Relaxed point defects in LaTiSbO6 (P312)

Each is one defect in a periodic cell, named by the atoms that it adds and removes. Nearby atoms may have rearranged, and its site needn't be the most stable one. Unless it was free, the lattice is the bulk crystal's, which may come from another functional.

O in place of one Ti atom (La8O49Sb8Ti7, charge -6), loosely relaxed in r2SCAN:
72
Lattice="0 0 -10.3734 -5.2254 -9.0507 0 -10.4508 0 0" pbc="T T T"
La -10.7 -8.953 -10.267
La -12.786 -4.55 -10.246
La -8.147 -4.538 -10.196
La -10.251 -0.03 -10.163
O -6.677 -7.5 -9.845
O -3.501 -0.421 -9.243
O -13.75 -6.158 -9.024
O -10.703 -4.5 -8.97
O -1.105 -1.817 -8.98
O -13.361 -8.903 -8.944
O -8.873 -2.538 -8.921
O -6.223 -1.735 -8.867
O -6.368 -4.533 -8.807
O -3.69 -3.19 -8.834
O -11.19 -7.328 -8.635
O -8.602 -6.333 -8.542
Sb -7.04 -7.435 -7.997
Ti -2.813 -1.503 -8.03
O -5.263 -8.246 -7.863
Sb -5.378 -3.215 -7.816
Sb -13.001 -7.324 -7.709
Sb -10.453 -2.961 -7.731
Ti -7.809 -1.365 -7.71
Ti -10.187 -6.079 -7.449
O -7.565 -9.043 -6.93
O -11.992 -5.826 -6.807
O -4.352 -1.766 -6.829
O -12.308 -8.958 -6.659
O -12.12 -2.912 -6.725
O -6.987 -2.71 -6.653
O -9.517 -1.515 -6.709
O -9.55 -4.377 -6.646
O -6.773 -6.56 -6.322
O -4.952 -4.376 -6.345
O -9.668 -7.188 -6.194
O -14.122 -7.044 -6.143
La -5.254 -8.591 -5.48
La -2.926 -4.628 -5.351
La -7.459 -4.644 -5.299
La -5.043 -0.137 -5.296
O -0.999 -1.653 -3.791
O -8.445 -8.925 -3.72
O -11.447 -7.432 -3.691
O -11.238 -4.587 -3.742
O -8.813 -2.929 -3.74
O -3.655 -2.67 -3.736
O -6.264 -1.666 -3.692
O -8.619 -0.002 -3.694
O -6.166 -7.195 -3.605
O -8.808 -6.123 -3.631
O -5.787 -4.457 -3.596
O -3.59 -6.126 -3.538
Ti -10.484 -6.059 -2.704
Sb -10.525 -3.033 -2.733
Ti -7.925 -1.561 -2.679
Sb -13.113 -7.57 -2.602
Ti -2.577 -1.419 -2.641
Sb -7.804 -7.457 -2.527
Sb -5.218 -2.915 -2.519
Ti -5.208 -5.927 -2.372
O -7.055 -9.031 -1.604
O -1.709 -2.817 -1.612
O -9.529 -1.766 -1.569
O -9.466 -7.318 -1.468
O -12.048 -6.346 -1.459
O -6.932 -5.961 -1.541
O -9.963 -4.53 -1.546
O -6.909 -2.804 -1.486
O -4.273 -1.514 -1.534
O -7.31 -0.063 -1.519
O -4.282 -7.342 -1.44
O -4.48 -4.41 -1.411

O in place of one Ti atom (La8O49Sb8Ti7, charge +3, atomic moments summing to 0.8 μB), loosely relaxed in r2SCAN:
72
Lattice="0 0 -10.3734 -5.2254 -9.0507 0 -10.4508 0 0" pbc="T T T"
O -6.015 -4.485 -9.107
O -3.484 -2.885 -9.124
O -6.148 -1.531 -8.97
O -3.425 -0.132 -8.973
O -8.956 -6.321 -8.861
O -8.743 -2.671 -8.938
O -11.335 -1.59 -8.883
O -11.715 -7.047 -8.778
O -11.025 -4.454 -8.841
O -13.693 -8.893 -8.723
O -6.28 -7.324 -8.721
O -3.553 -5.576 -8.244
Sb -5.209 -3.034 -8.144
Ti -2.566 -1.646 -7.98
Sb -8.195 -7.742 -7.794
O -5.876 -6.415 -7.798
Sb -10.328 -2.935 -7.786
Ti -7.731 -1.448 -7.774
Ti -10.554 -5.911 -7.592
Sb -13.068 -7.522 -7.404
O -4.021 -4.816 -7.284
O -6.87 -6.3 -6.879
O -6.719 -2.905 -6.839
O -4.13 -2.078 -6.783
O -9.667 -4.483 -6.688
O -11.986 -2.775 -6.723
O -2.122 -0.054 -6.721
O -9.661 -7.409 -6.604
O -9.31 -1.693 -6.631
O -7.004 -0.037 -6.586
O -14.739 -7.511 -6.462
O -12.074 -6.103 -6.427
La -7.766 -4.244 -5.099
La -5.002 -0.355 -5.111
La -0.175 -0.146 -5.117
La -2.639 -4.218 -5.05
O -8.307 -8.966 -3.701
O -11.314 -7.612 -3.659
O -6.042 -7.283 -3.696
O -13.88 -6.136 -3.656
O -8.697 -6.119 -3.692
O -11.2 -4.668 -3.703
O -5.733 -4.482 -3.746
O -8.975 -2.868 -3.699
O -3.75 -2.527 -3.739
O -1.15 -1.87 -3.72
O -6.402 -1.792 -3.731
O -8.647 -0.046 -3.649
Sb -13.044 -7.609 -2.659
Ti -10.382 -6.175 -2.748
Sb -7.668 -7.459 -2.592
Ti -5.084 -5.947 -2.592
Sb -10.604 -3.126 -2.595
Ti -7.958 -1.579 -2.601
Sb -5.261 -2.953 -2.53
Ti -2.675 -1.398 -2.434
O -7.004 -9.018 -1.505
O -9.312 -7.299 -1.508
O -6.733 -6.114 -1.494
O -10.01 -4.625 -1.479
O -4.423 -4.424 -1.527
O -6.957 -2.921 -1.532
O -1.793 -2.878 -1.494
O -9.568 -1.861 -1.482
O -4.386 -1.462 -1.527
O -14.593 -7.236 -1.431
O -11.902 -6.528 -1.445
O -7.415 -0.123 -1.435
La -10.671 -8.694 -0.078
La -12.834 -4.714 -0.132
La -8.038 -4.57 -0.069
La -10.128 -0.11 -0.103

O in place of one Ti atom (La8O49Sb8Ti7, charge +1, atomic moments summing to 0.9 μB), loosely relaxed in r2SCAN:
72
Lattice="0 0 -10.3734 -5.2254 -9.0507 0 -10.4508 0 0" pbc="T T T"
O -6.068 -4.39 -9.208
O -3.446 -2.882 -9.105
O -3.405 -0.135 -8.954
O -8.995 -6.369 -8.895
O -10.973 -4.418 -8.856
O -8.714 -2.618 -8.95
O -6.063 -1.544 -8.898
O -11.715 -7.021 -8.812
O -11.313 -1.561 -8.845
O -13.678 -8.867 -8.749
O -6.307 -7.38 -8.743
O -3.552 -5.665 -8.314
Sb -5.157 -3.151 -8.102
Ti -2.566 -1.648 -7.944
Sb -8.148 -7.722 -7.794
O -5.881 -6.4 -7.808
Sb -10.274 -2.911 -7.778
Ti -7.639 -1.395 -7.773
Ti -10.544 -5.918 -7.622
Sb -13.14 -7.418 -7.453
O -4.075 -4.776 -7.244
O -6.925 -6.302 -6.85
O -6.688 -2.904 -6.813
O -12.188 -9.009 -6.668
O -9.617 -4.487 -6.717
O -11.933 -2.77 -6.707
O -4.106 -2.108 -6.748
O -2.186 -0.078 -6.68
O -9.646 -7.398 -6.619
O -9.244 -1.698 -6.612
O -12.048 -6.069 -6.455
O -14.66 -7.594 -6.347
La -2.717 -4.252 -5.159
La -5.009 -0.348 -5.164
La -0.154 -0.12 -5.173
La -7.762 -4.245 -5.124
O -8.364 -8.973 -3.68
O -11.334 -7.596 -3.678
O -6.073 -7.302 -3.683
O -13.908 -6.152 -3.652
O -8.724 -6.126 -3.701
O -11.232 -4.652 -3.721
O -5.746 -4.488 -3.749
O -8.978 -2.875 -3.701
O -3.738 -2.557 -3.726
O -6.391 -1.785 -3.737
O -1.137 -1.821 -3.681
O -8.64 -0.062 -3.642
Ti -10.408 -6.156 -2.758
Sb -13.051 -7.616 -2.655
Sb -7.703 -7.465 -2.589
Ti -5.107 -5.961 -2.589
Sb -10.619 -3.125 -2.598
Ti -7.96 -1.587 -2.601
Sb -5.266 -2.962 -2.534
Ti -2.676 -1.41 -2.429
O -7.04 -9.017 -1.484
O -9.352 -7.313 -1.517
O -11.931 -6.502 -1.459
O -6.763 -6.115 -1.506
O -10 -4.624 -1.505
O -4.44 -4.443 -1.531
O -6.966 -2.922 -1.543
O -1.798 -2.884 -1.475
O -9.572 -1.855 -1.48
O -4.391 -1.487 -1.512
O -14.616 -7.267 -1.444
O -7.384 -0.125 -1.44
La -10.138 -0.108 -0.067
La -10.667 -8.703 -0.026
La -12.867 -4.753 -0.028
La -8.034 -4.57 -0.024

O in place of one Ti atom (La8O49Sb8Ti7, charge -1, atomic moments summing to 0.9 μB), loosely relaxed in r2SCAN:
72
Lattice="0 0 -10.3734 -5.2254 -9.0507 0 -10.4508 0 0" pbc="T T T"
La -5.337 -0.208 -10.372
La -2.623 -4.38 -10.289
O -6.177 -7.653 -9.174
O -8.697 -6.184 -9.051
O -13.679 -8.983 -8.862
O -13.606 -6.014 -8.903
O -10.979 -4.543 -8.903
O -8.944 -2.654 -8.914
O -1.137 -1.815 -8.887
O -3.372 -0.095 -8.931
O -11.212 -7.464 -8.811
O -6.316 -1.88 -8.832
O -3.743 -2.846 -8.723
O -6.063 -4.607 -8.646
Sb -7.733 -7.613 -8.083
Ti -10.303 -6.034 -7.889
O -5.638 -5.74 -7.92
Sb -13.001 -7.44 -7.799
Sb -10.496 -3.003 -7.718
Ti -2.671 -1.536 -7.682
Ti -7.91 -1.431 -7.686
Sb -5.301 -2.958 -7.516
O -6.691 -6.128 -7.018
O -7.111 -9.033 -6.81
O -9.121 -7.178 -6.736
O -9.665 -4.471 -6.719
O -1.727 -2.919 -6.668
O -9.579 -1.566 -6.691
O -7.065 -0.023 -6.742
O -11.754 -6.324 -6.631
O -7.037 -2.825 -6.583
O -4.326 -1.496 -6.608
O -14.34 -7.27 -6.421
O -4.675 -4.293 -6.318
La -5.184 -8.741 -5.255
La -13.163 -4.88 -5.254
La -10.394 -8.687 -5.242
La -7.804 -4.704 -5.167
O -9.021 -6.358 -3.759
O -8.702 -2.945 -3.752
O -11.646 -7.306 -3.706
O -6.377 -7.192 -3.74
O -11.156 -4.561 -3.736
O -3.468 -2.933 -3.671
O -11.309 -1.629 -3.738
O -6.1 -1.589 -3.689
O -3.268 -0.051 -3.735
O -3.786 -6.274 -3.609
O -5.943 -4.484 -3.612
O -8.583 -0.048 -3.647
Sb -10.405 -3.059 -2.718
Ti -7.761 -1.531 -2.719
Ti -2.512 -1.525 -2.692
Sb -7.946 -7.567 -2.577
Ti -10.594 -6.083 -2.565
Sb -5.135 -2.992 -2.624
Sb -13.219 -7.558 -2.513
Ti -5.372 -5.999 -2.438
O -7.145 -9.043 -1.557
O -9.823 -4.611 -1.565
O -9.639 -7.485 -1.549
O -4.436 -7.429 -1.457
O -12.208 -6.199 -1.48
O -7.064 -6.128 -1.508
O -11.955 -2.76 -1.525
O -6.743 -2.724 -1.48
O -9.307 -1.919 -1.515
O -4.117 -1.729 -1.494
O -7.276 -0.017 -1.477
O -4.613 -4.538 -1.441
La -8.014 -4.261 -0.074
La -10.379 -0.284 -0.028

O in place of one Ti atom (La8O49Sb8Ti7, charge -3, atomic moments summing to 0.9 μB), loosely relaxed in r2SCAN:
72
Lattice="0 0 -10.3734 -5.2254 -9.0507 0 -10.4508 0 0" pbc="T T T"
La -10.259 -8.95 -10.294
La -7.968 -4.644 -10.253
La -12.868 -4.35 -10.314
O -6.154 -7.033 -9.743
O -13.754 -5.901 -9.02
O -13.854 -8.853 -8.926
O -10.859 -4.576 -8.893
O -6.296 -4.23 -8.908
O -8.886 -2.62 -8.946
O -1.1 -1.889 -8.882
O -11.369 -7.346 -8.826
O -3.691 -2.84 -8.811
O -6.217 -1.443 -8.838
O -8.72 -6.39 -8.727
O -3.18 -0.045 -8.74
O -6.088 -7.734 -8.615
Sb -13.169 -7.288 -7.871
Ti -7.905 -1.303 -7.878
Sb -5.386 -2.99 -7.795
Ti -10.402 -6.069 -7.684
Sb -10.414 -3.032 -7.698
Ti -2.657 -1.629 -7.625
Sb -7.87 -7.649 -7.463
O -12.562 -8.863 -6.747
O -12.003 -6.081 -6.693
O -9.574 -4.512 -6.697
O -12.137 -3.022 -6.676
O -6.984 -2.493 -6.654
O -4.307 -1.616 -6.682
O -9.581 -1.543 -6.725
O -9.616 -7.517 -6.571
O -1.876 -0.178 -6.555
O -14.507 -7.056 -6.497
O -4.968 -4.217 -6.37
O -7.004 -6.462 -6.281
La -15.471 -8.706 -5.276
La -3.056 -4.762 -5.314
La -7.416 -4.487 -5.294
La -5.546 -0.117 -5.222
O -8.6 -9.009 -3.673
O -11.368 -7.357 -3.68
O -8.806 -6.092 -3.695
O -11.222 -4.479 -3.728
O -8.732 -2.879 -3.741
O -6.102 -1.894 -3.695
O -0.911 -1.518 -3.727
O -8.24 -0.094 -3.745
O -6.175 -7.394 -3.596
O -14.05 -6.417 -3.642
O -5.62 -4.642 -3.63
O -3.459 -2.879 -3.611
Ti -10.474 -5.931 -2.693
Sb -10.43 -2.96 -2.742
Ti -2.575 -1.429 -2.696
Sb -7.886 -7.47 -2.624
Ti -7.715 -1.63 -2.593
Sb -12.969 -7.639 -2.521
Sb -5.093 -3.113 -2.486
Ti -5.16 -6.148 -2.411
O -6.878 -6.11 -1.563
O -9.356 -1.699 -1.586
O -7.268 -8.97 -1.469
O -14.663 -7.574 -1.483
O -9.473 -7.218 -1.47
O -12.069 -6.219 -1.501
O -9.879 -4.447 -1.546
O -6.808 -2.961 -1.5
O -11.939 -2.586 -1.494
O -6.997 -0.108 -1.5
O -4.415 -4.63 -1.41
O -4.175 -1.718 -1.448
La -10.501 -0.331 -0.043

O in place of one Ti atom (La8O49Sb8Ti7, charge -5, atomic moments summing to 0.9 μB), loosely relaxed in r2SCAN:
72
Lattice="0 0 -10.3734 -5.2254 -9.0507 0 -10.4508 0 0" pbc="T T T"
La -10.724 -8.938 -10.286
La -12.782 -4.582 -10.275
La -8.126 -4.476 -10.221
La -10.181 -0.076 -10.212
O -6.616 -7.653 -9.734
O -3.55 -0.389 -9.223
O -13.341 -8.913 -8.971
O -13.754 -6.156 -9.023
O -1.072 -1.763 -8.972
O -10.745 -4.485 -8.94
O -3.654 -3.172 -8.854
O -8.869 -2.523 -8.927
O -6.211 -1.746 -8.875
O -6.343 -4.547 -8.815
O -11.192 -7.271 -8.678
O -8.59 -6.29 -8.556
Ti -2.81 -1.481 -8.071
Sb -7.042 -7.339 -7.934
Sb -12.985 -7.339 -7.75
Sb -5.346 -3.221 -7.83
O -5.166 -8.046 -7.724
Sb -10.447 -2.943 -7.735
Ti -7.781 -1.367 -7.706
Ti -10.206 -6.066 -7.452
O -7.47 -9.023 -6.963
O -4.311 -1.77 -6.827
O -12.274 -8.945 -6.69
O -12.048 -5.906 -6.721
O -12.097 -2.867 -6.709
O -6.957 -2.704 -6.66
O -9.508 -1.493 -6.721
O -9.578 -4.373 -6.636
O -4.91 -4.391 -6.373
O -14.282 -7.215 -6.266
O -9.673 -7.216 -6.245
O -6.846 -6.527 -6.236
La -5.432 -8.763 -5.365
La -7.489 -4.581 -5.265
La -2.903 -4.47 -5.337
La -5.044 -0.156 -5.288
O -1.008 -1.665 -3.789
O -8.407 -8.922 -3.734
O -11.429 -7.458 -3.703
O -11.245 -4.594 -3.743
O -8.838 -2.928 -3.741
O -3.673 -2.649 -3.736
O -6.284 -1.691 -3.703
O -8.638 -0.018 -3.72
O -6.154 -7.219 -3.581
O -8.796 -6.112 -3.617
O -3.58 -6.14 -3.604
O -5.791 -4.468 -3.594
Ti -10.486 -6.072 -2.711
Sb -10.54 -3.047 -2.724
Ti -7.933 -1.562 -2.694
Sb -13.113 -7.577 -2.645
Ti -2.601 -1.407 -2.596
Sb -7.8 -7.452 -2.517
Sb -5.228 -2.925 -2.516
Ti -5.195 -5.938 -2.389
O -7.063 -9.034 -1.586
O -1.722 -2.815 -1.612
O -9.54 -1.778 -1.566
O -9.466 -7.325 -1.472
O -4.263 -7.342 -1.461
O -12.049 -6.372 -1.48
O -6.9 -6.001 -1.491
O -9.984 -4.539 -1.533
O -6.921 -2.814 -1.491
O -4.292 -1.505 -1.538
O -7.34 -0.072 -1.539
O -4.467 -4.416 -1.426

O in place of one Sb atom (La8O49Sb7Ti8, charge +1), loosely relaxed in r2SCAN:
72
Lattice="0 0 -10.3734 -5.2254 -9.0507 0 -10.4508 0 0" pbc="T T T"
La -8.02 -4.706 -10.37
La -12.879 -4.44 -10.367
O -13.364 -8.89 -9.04
O -3.631 -5.979 -9.038
O -6.173 -7.33 -8.919
O -6.057 -4.416 -8.9
O -8.774 -2.792 -8.931
O -3.568 -2.785 -8.931
O -11.41 -1.835 -8.919
O -6.146 -1.555 -8.884
O -3.098 -0.081 -8.933
O -8.813 -6.33 -8.794
O -11.024 -4.669 -8.765
O -11.517 -7.587 -8.688
O -12.748 -7.943 -8.174
Ti -5.096 -5.906 -8.13
Ti -7.819 -1.512 -7.861
Sb -7.787 -7.635 -7.783
Sb -10.388 -3.078 -7.777
Sb -5.202 -2.945 -7.85
Ti -2.547 -1.589 -7.707
Ti -10.477 -6.061 -7.418
O -12.609 -8.968 -6.752
O -4.575 -4.457 -6.798
O -9.461 -1.63 -6.777
O -12.042 -2.918 -6.678
O -6.837 -2.661 -6.704
O -4.206 -1.646 -6.704
O -1.827 -0.076 -6.714
O -9.412 -7.502 -6.624
O -9.576 -4.507 -6.646
O -6.726 -6.344 -6.517
O -5.358 -6.909 -6.411
O -11.859 -6.186 -6.368
La -15.551 -9.033 -5.153
La -2.746 -4.643 -5.219
La -5.395 -0.037 -5.18
La -7.713 -4.332 -5.082
O -8.651 -8.992 -3.714
O -6.226 -7.44 -3.655
O -14.053 -6.39 -3.706
O -8.823 -6.051 -3.669
O -5.786 -4.664 -3.71
O -11.22 -4.459 -3.664
O -3.585 -2.853 -3.712
O -8.874 -2.808 -3.694
O -6.243 -1.891 -3.739
O -1.011 -1.56 -3.715
O -8.321 -0.083 -3.738
O -11.367 -7.364 -3.639
Ti -2.7 -1.471 -2.74
Sb -13.021 -7.627 -2.554
Sb -7.907 -7.472 -2.648
Ti -10.517 -5.951 -2.624
Sb -5.216 -3.144 -2.586
Sb -10.512 -2.934 -2.612
Ti -5.179 -6.156 -2.524
Ti -7.794 -1.578 -2.508
O -7.429 -9.019 -1.491
O -14.71 -7.545 -1.505
O -9.478 -7.188 -1.466
O -6.826 -6.259 -1.482
O -12.112 -6.244 -1.48
O -4.472 -4.631 -1.518
O -6.899 -2.989 -1.523
O -1.661 -2.626 -1.502
O -4.292 -1.754 -1.543
O -9.475 -1.621 -1.52
O -7.038 -0.096 -1.518
O -9.964 -4.438 -1.443
La -0.338 -0.086 -0.092
La -4.964 -0.049 -0.098

O in place of one Sb atom (La8O49Sb7Ti8, charge -1), loosely relaxed in r2SCAN:
72
Lattice="0 0 -10.3734 -5.2254 -9.0507 0 -10.4508 0 0" pbc="T T T"
La -2.584 -4.301 -10.359
La -5.024 -0.129 -10.362
La -0.226 -0.091 -10.358
O -11.117 -7.531 -9.008
O -3.609 -5.855 -9.012
O -8.812 -0.202 -9.015
O -8.2 -9.002 -8.93
O -3.77 -2.613 -8.93
O -11.515 -1.968 -8.928
O -6.011 -7.303 -8.825
O -8.651 -6.189 -8.804
O -11.155 -4.721 -8.831
O -6.006 -4.394 -8.807
O -8.853 -3.009 -8.799
O -6.335 -1.541 -8.824
Ti -10.429 -6.311 -7.989
Ti -5.01 -5.868 -7.994
Ti -8.085 -1.398 -7.997
Ti -2.603 -1.511 -7.762
Sb -7.65 -7.515 -7.699
Sb -10.513 -3.201 -7.705
Sb -5.339 -2.866 -7.708
O -13.074 -7.542 -7.111
O -9.363 -7.474 -6.701
O -4.536 -4.374 -6.702
O -1.776 -2.955 -6.707
O -9.609 -1.751 -6.694
O -4.264 -1.511 -6.705
O -1.772 -0.071 -6.705
O -6.677 -6.256 -6.573
O -9.927 -4.676 -6.572
O -6.907 -2.635 -6.572
O -12.876 -8.884 -6.542
O -14.326 -7.041 -6.533
O -11.994 -6.694 -6.536
La -7.836 -4.51 -5.315
La -15.533 -9.04 -5.202
La -10.546 -8.957 -5.209
La -13.121 -4.655 -5.211
O -3.547 -2.918 -3.761
O -0.934 -1.608 -3.758
O -3.376 0.001 -3.763
O -6.226 -7.418 -3.693
O -11.456 -7.298 -3.66
O -3.628 -6.285 -3.662
O -8.859 -6.163 -3.714
O -5.899 -4.596 -3.714
O -11.146 -4.476 -3.696
O -8.756 -2.811 -3.708
O -6.148 -1.692 -3.686
O -8.418 -0.011 -3.658
Sb -7.908 -7.528 -2.661
Sb -5.208 -3.09 -2.651
Sb -10.409 -2.965 -2.653
Ti -2.622 -1.509 -2.741
Ti -5.25 -6.106 -2.56
Ti -10.494 -5.978 -2.57
Sb -13.061 -7.547 -2.499
Ti -7.77 -1.502 -2.545
O -1.586 -2.705 -1.566
O -4.172 -1.812 -1.562
O -2.109 -0.017 -1.564
O -4.307 -7.454 -1.488
O -9.523 -7.321 -1.522
O -6.889 -6.264 -1.501
O -12.132 -6.124 -1.49
O -4.565 -4.592 -1.522
O -9.816 -4.48 -1.501
O -6.82 -2.858 -1.5
O -9.427 -1.664 -1.515
O -7.071 -0.011 -1.482
La -7.851 -4.541 0

O in place of one Sb atom (La8O49Sb7Ti8, charge -3), loosely relaxed in r2SCAN:
72
Lattice="0 0 -10.3734 -5.2254 -9.0507 0 -10.4508 0 0" pbc="T T T"
La -13.004 -4.764 -10.296
La -15.306 -8.9 -10.226
La -10.873 -8.909 -10.211
La -7.814 -4.619 -10.24
O -7.977 -0.275 -9.314
O -14.24 -6.661 -9.062
O -9.045 -6.283 -8.961
O -5.77 -4.659 -8.973
O -8.742 -2.884 -8.982
O -6.351 -7.452 -8.884
O -11.884 -6.84 -8.903
O -5.944 -1.811 -8.927
O -0.914 -1.511 -8.868
O -11.191 -4.357 -8.771
O -3.388 -3.002 -8.821
O -3.491 -0.088 -8.82
O -13.135 -7.048 -8.173
Ti -2.584 -1.507 -7.871
Sb -8.035 -7.519 -7.842
Sb -5.135 -3.216 -7.831
Sb -10.296 -2.878 -7.839
Ti -7.585 -1.306 -7.84
Ti -5.257 -6.315 -7.596
Ti -10.681 -5.875 -7.494
O -7.05 -6.143 -6.785
O -6.765 -2.99 -6.767
O -9.288 -1.499 -6.836
O -6.74 -0.188 -6.76
O -9.648 -7.323 -6.69
O -4.476 -4.756 -6.735
O -9.642 -4.384 -6.714
O -7.441 -9.003 -6.647
O -11.829 -2.536 -6.587
O -4.077 -2.016 -6.606
O -4.667 -7.562 -6.541
O -11.936 -5.789 -6.308
La -7.777 -4.438 -5.238
La -2.638 -4.159 -5.19
La -5.061 -0.171 -5.249
La -0.199 -0.247 -5.24
O -8.59 -0.006 -3.774
O -11.336 -7.45 -3.733
O -6.144 -7.37 -3.674
O -8.752 -6.215 -3.665
O -3.53 -6.103 -3.732
O -5.85 -4.497 -3.686
O -8.95 -2.819 -3.731
O -6.297 -1.741 -3.707
O -11.162 -4.586 -3.622
O -3.681 -2.691 -3.573
O -1.133 -1.822 -3.594
O -3.189 -0.02 -3.596
Sb -13.046 -7.539 -2.757
Ti -5.18 -6.005 -2.667
Ti -7.939 -1.52 -2.669
Ti -10.394 -6.103 -2.647
Sb -7.771 -7.553 -2.53
Sb -10.527 -3.074 -2.508
Sb -5.29 -2.977 -2.495
Ti -2.663 -1.482 -2.321
O -14.632 -7.305 -1.569
O -7.237 -0.025 -1.635
O -9.444 -7.379 -1.476
O -12.025 -6.345 -1.519
O -6.791 -6.192 -1.501
O -9.797 -4.576 -1.468
O -4.549 -4.503 -1.477
O -6.989 -2.858 -1.514
O -9.54 -1.675 -1.516
O -1.728 -2.932 -1.377
O -4.369 -1.581 -1.39
O -1.847 -0.01 -1.412

O in place of one Sb atom (La8O49Sb7Ti8, charge -5), loosely relaxed in r2SCAN:
72
Lattice="0 0 -10.3734 -5.2254 -9.0507 0 -10.4508 0 0" pbc="T T T"
La -7.875 -4.569 -10.251
La -2.419 -4.154 -10.314
La -4.95 -0.19 -10.292
La -0.273 -0.147 -10.288
O -3.976 -5.65 -9.421
O -3.796 -2.598 -8.979
O -11.569 -2.091 -8.982
O -8.883 -0.233 -9.006
O -2.893 -0.02 -8.955
O -11.016 -7.664 -8.918
O -8.637 -6.261 -8.809
O -11.104 -4.791 -8.802
O -6.106 -4.425 -8.774
O -8.859 -3.001 -8.821
O -6.356 -1.537 -8.819
O -5.95 -7.392 -8.723
O -13.593 -6.263 -8.366
Ti -10.516 -6.404 -7.794
Sb -5.38 -2.906 -7.781
Ti -8.069 -1.273 -7.841
Sb -7.646 -7.557 -7.72
Ti -4.936 -5.991 -7.749
Sb -10.472 -3.238 -7.732
Ti -2.612 -1.565 -7.636
O -4.493 -4.334 -6.764
O -4.309 -1.51 -6.759
O -9.291 -7.566 -6.667
O -1.787 -3.059 -6.75
O -9.694 -1.761 -6.719
O -1.741 -0.128 -6.71
O -6.777 -6.214 -6.611
O -9.755 -4.621 -6.587
O -6.897 -2.785 -6.582
O -11.655 -6.628 -6.362
O -7.698 -0.159 -6.43
O -4.241 -6.838 -6.196
La -15.227 -8.854 -5.357
La -10.91 -8.83 -5.396
La -13.101 -5.122 -5.42
La -7.8 -4.53 -5.305
O -8.601 -9.017 -3.795
O -3.532 -2.929 -3.817
O -11.355 -1.594 -3.811
O -6.19 -7.368 -3.662
O -5.878 -4.616 -3.668
O -11.11 -4.528 -3.687
O -8.737 -2.828 -3.683
O -6.177 -1.717 -3.685
O -13.572 -9.046 -3.573
O -8.826 -6.133 -3.631
O -11.451 -7.306 -3.543
O -14.025 -6.306 -3.517
Ti -2.622 -1.496 -2.941
Sb -5.161 -3.083 -2.668
Sb -10.427 -2.958 -2.691
Sb -7.874 -7.546 -2.645
Ti -5.224 -6.103 -2.482
Ti -10.467 -5.971 -2.515
Ti -7.746 -1.538 -2.5
Sb -13.032 -7.565 -2.352
O -1.607 -2.702 -1.63
O -4.153 -1.768 -1.623
O -2.065 -0.046 -1.605
O -9.482 -7.334 -1.484
O -4.504 -4.56 -1.514
O -9.861 -4.445 -1.457
O -6.785 -2.877 -1.485
O -9.441 -1.669 -1.528
O -14.758 -7.496 -1.405
O -6.86 -6.29 -1.439
O -12.09 -6.141 -1.364
O -7.044 -0.054 -1.386

O in place of one Sb atom (La8O49Sb7Ti8, charge -7), loosely relaxed in r2SCAN:
72
Lattice="0 0 -10.3734 -5.2254 -9.0507 0 -10.4508 0 0" pbc="T T T"
La -4.957 -0.07 -10.254
La -5.339 -8.707 -10.239
La -13.116 -4.679 -10.162
La -7.87 -4.707 -10.193
O -4.11 -6.481 -9.68
O -8.767 -0.262 -9.103
O -11.184 -7.465 -9.033
O -8.237 -9.012 -8.858
O -11.009 -4.694 -8.907
O -5.877 -4.401 -8.875
O -3.725 -2.584 -8.932
O -11.44 -1.844 -8.902
O -8.749 -3.022 -8.831
O -6.247 -1.49 -8.801
O -8.707 -6.241 -8.703
O -6.177 -7.271 -8.61
Ti -4.727 -5.956 -8.023
O -3.085 -5.044 -7.965
Ti -7.999 -1.26 -7.867
Ti -10.615 -6.333 -7.772
Sb -10.429 -3.175 -7.794
Sb -5.304 -2.89 -7.72
Ti -2.54 -1.533 -7.72
Sb -7.766 -7.541 -7.55
O -9.52 -7.678 -6.714
O -12.148 -2.962 -6.736
O -6.925 -2.622 -6.654
O -9.61 -1.738 -6.736
O -4.248 -1.547 -6.676
O -9.768 -4.576 -6.614
O -1.77 -0.093 -6.625
O -4.308 -6.936 -6.512
O -4.928 -4.322 -6.456
O -7.698 -0.065 -6.508
O -11.744 -6.542 -6.368
O -7.133 -6.273 -6.282
La -13.221 -4.949 -5.621
La -10.958 -8.987 -5.407
La -15.227 -8.831 -5.435
La -7.731 -4.379 -5.323
O -6.17 -7.466 -3.687
O -13.984 -6.38 -3.713
O -5.888 -4.675 -3.651
O -11.071 -4.544 -3.655
O -3.552 -2.947 -3.748
O -6.212 -1.854 -3.706
O -11.392 -1.633 -3.704
O -8.234 -0.077 -3.708
O -3.374 -0.029 -3.703
O -11.29 -7.396 -3.598
O -8.743 -6.153 -3.606
O -8.798 -2.842 -3.634
Ti -2.623 -1.566 -2.777
Sb -7.838 -7.61 -2.618
Ti -5.173 -6.173 -2.634
Ti -10.385 -5.962 -2.591
Sb -5.176 -3.134 -2.624
Sb -10.463 -2.978 -2.576
Sb -12.934 -7.62 -2.536
Ti -7.782 -1.598 -2.465
O -14.671 -7.59 -1.659
O -4.5 -4.656 -1.557
O -4.243 -1.781 -1.559
O -12.058 -6.222 -1.482
O -9.754 -4.486 -1.456
O -6.831 -2.966 -1.479
O -1.67 -2.862 -1.548
O -9.447 -1.637 -1.502
O -7.015 -0.09 -1.466
O -2.042 -0.089 -1.514
O -9.408 -7.302 -1.431
O -6.737 -6.409 -1.427
